Relaxed surfaces of SbPd5Mg5 (P3m1)

Miller indices refer to the conventional cell with roughly a = 4.4 Å, c = 21.8 Å. A slab's termination, or an adsorbate's site, needn't be the most stable one. Unless it was free, the lattice is the bulk crystal's, which may come from another functional.

A (0001) slab (10 Mg, 10 Pd and 2 Sb atoms), relaxed in r2SCAN+rVV10 with the first 13 atoms held:
22
Lattice="4.4488 0 0 -2.2244 3.8527 0 0 0 34.224" pbc="T T F"
Pd 0 0 11.696
Mg 0 2.568 12.621
Pd 2.224 1.284 13.541
Mg 0 0 14.435
Pd 0 2.568 15.342
Mg 2.224 1.284 16.251
Pd 0 0 17.161
Mg 0 2.568 18.066
Pd 2.224 1.284 18.966
Mg 0 0 19.867
Pd 0 2.568 20.805
Mg 2.224 1.284 21.71
Pd 0 0 22.543
Sb 0 2.568 7.19
Pd 2.224 1.284 8.12
Mg 0 0 8.909
Pd 0 2.568 9.911
Mg 2.224 1.284 10.786
Mg 0 2.568 23.506
Sb 0 0 25.31
Pd 0 2.568 26.113
Mg 2.224 1.284 26.753
